Relaxed surfaces of ZrSnO4 (P2/c)

Miller indices refer to the conventional cell with roughly a = 4.8 Å, b = 5.8 Å, c = 5.3 Å, beta = 90.5°. A slab's termination, or an adsorbate's site, needn't be the most stable one. Unless it was free, the lattice is the bulk crystal's, which may come from another functional.

A (111) slab (32 O, 8 Sn and 8 Zr atoms), relaxed in r2SCAN:
48
Lattice="7.267 0 0 3.3757 6.7261 0 0 0 26.5057" pbc="T T F"
O 3.524 6.107 7.559
O 5.768 3.902 7.923
O 8.005 5.859 7.858
O 2.435 3.474 8.425
Zr 6.001 0.392 8.518
Sn 7.653 4.035 8.506
O 7.635 1.93 8.643
Zr 4.177 4.707 8.754
Sn 2.303 1.525 9.119
O 4.333 1.601 9.36
O 5.496 6.311 9.603
O 9.928 6.009 10.05
O 7.44 4.286 10.504
O 4.627 4.081 10.813
O 2.293 2.111 11.063
Sn 4.35 2.185 11.439
Zr 5.984 5.569 11.496
O 6.362 1.707 11.56
O 4.249 0.113 11.836
Zr 7.927 2.981 12.028
Sn 9.644 6.37 12.01
O 4.408 6.474 12.477
O 9.381 4.471 12.639
O 6.544 4.255 13.047
O 4.099 2.471 13.458
O 1.262 2.255 13.866
O 6.235 0.252 14.029
Sn 0.999 0.356 14.496
Zr 2.715 3.745 14.478
O 6.393 6.613 14.67
O 4.281 5.019 14.946
Zr 4.659 1.157 15.01
Sn 6.293 4.541 15.067
O 8.349 4.615 15.443
O 6.016 2.645 15.693
O 3.203 2.44 16.002
O 0.714 0.717 16.456
O 5.147 0.415 16.903
O 6.31 5.125 17.146
Sn 8.34 5.202 17.387
Zr 6.466 2.019 17.752
O 3.008 4.796 17.862
Sn 2.99 2.691 18
Zr 4.641 6.335 17.988
O 8.207 3.252 18.081
O 2.638 0.867 18.648
O 4.875 2.824 18.583
O 7.119 0.619 18.947

A (010) slab (16 O, 4 Sn and 4 Zr atoms), relaxed in r2SCAN:
24
Lattice="4.8753 0 0 -0.1566 5.2431 0 0 0 25.2574" pbc="T T F"
O 3.629 2.772 7.526
O 1.011 5.092 7.526
Sn -0.039 1.311 8.091
Zr 2.32 3.932 8.633
O 3.539 0.357 9.217
O 1.258 2.265 9.217
O 3.463 3.033 10.361
O 1.178 4.832 10.361
Zr 2.398 1.311 10.849
Sn -0.117 3.932 11.628
O 3.761 0.362 12.053
O 1.036 2.259 12.053
O 3.683 2.984 13.205
O 0.958 4.881 13.205
Sn -0.039 1.311 13.63
Zr 2.32 3.932 14.408
O 3.541 0.411 14.897
O 1.256 2.21 14.897
O 3.46 2.978 16.04
O 1.18 4.886 16.04
Zr 2.398 1.311 16.624
Sn -0.117 3.932 17.166
O 3.707 0.151 17.731
O 1.09 2.471 17.731

A (110) slab (24 O, 6 Sn and 6 Zr atoms), relaxed in r2SCAN:
36
Lattice="5.2455 0 0 0.1455 7.5243 0 0 0 24.9146" pbc="T T F"
O 0.142 0.372 7.548
O 2.35 3.896 7.597
O 2.919 1.103 8.242
Zr 3.876 2.912 8.249
O 4.864 4.909 8.183
Sn 4.095 6.783 8.298
O 2.304 6.307 9.076
O 0.456 2.562 9.24
Sn 1.227 0.69 9.287
Zr 1.362 4.457 9.265
O 3.102 3.446 10.042
O 4.975 7.203 10.082
O 2.129 0.799 11.152
O 0.413 4.588 11.196
Sn 3.958 3.652 11.888
Zr 3.988 7.356 11.893
O 4.752 1.794 12
O 3.026 5.543 12.006
O 2.219 3.194 12.909
O 0.494 6.943 12.914
Zr 1.258 1.38 13.022
Sn 1.287 5.084 13.026
O 4.833 4.148 13.719
O 2.971 0.413 13.763
O 0.271 1.534 14.832
O 2.143 5.29 14.873
Sn 3.873 0.522 15.628
Zr 3.884 4.28 15.649
O 4.789 6.175 15.674
O 2.941 2.43 15.838
Sn 1.15 1.953 16.616
O 2.181 0.11 16.673
O 0.382 3.827 16.732
Zr 1.369 5.824 16.666
O 2.896 4.841 17.318
O 4.958 0.84 17.367

A (11-1) slab (32 O, 8 Sn and 8 Zr atoms), relaxed in r2SCAN:
48
Lattice="7.0538 0 0 -3.2613 6.7823 0 0 0 26.6532" pbc="T T F"
O 2.061 4.87 7.762
O 4.441 2.844 7.946
O -0.949 5.431 7.885
O 0.564 2.306 8.462
Zr 2.615 3.147 8.627
Sn 0.849 6.19 8.614
O 2.754 0.929 8.822
Sn -1.034 3.596 8.881
Zr 0.859 0.099 8.988
O 5.776 0.308 9.406
O 4.44 4.958 9.744
O 0.386 4.772 10.03
O 2.681 3.083 10.671
O 5.578 2.811 10.809
O 0.865 0.71 10.958
Zr 5.84 0.896 11.492
O 3.847 0.338 11.614
Sn 4.202 4.227 11.616
Zr 0.717 4.923 12.03
O 2.687 5.554 11.958
Sn 2.342 1.62 12.058
O -1.305 5.103 12.563
O 0.867 2.999 12.749
O 3.727 2.841 13.078
O 6.057 1.043 13.575
O 1.863 0.885 13.904
O 0.774 5.563 14.09
Sn 0.388 2.264 14.596
Zr -1.248 5.743 14.624
O 3.836 5.112 14.695
O -1.117 3.545 15.039
Sn 2.32 6.439 15.037
Zr 3.944 2.988 15.161
O 1.866 3.174 15.695
O 4.206 1.073 15.844
O 0.049 0.801 15.982
O -0.917 5.894 16.624
O 2.083 5.708 16.909
O 4.008 3.575 17.247
Zr 1.871 3.785 17.665
Sn 3.764 0.288 17.772
O -0.024 2.954 17.831
Zr 0.115 0.737 18.026
Sn -1.38 4.476 18.039
O 2.166 1.578 18.191
O 5.343 1.039 18.707
O 0.418 5.236 18.768
O -2.592 5.796 18.891
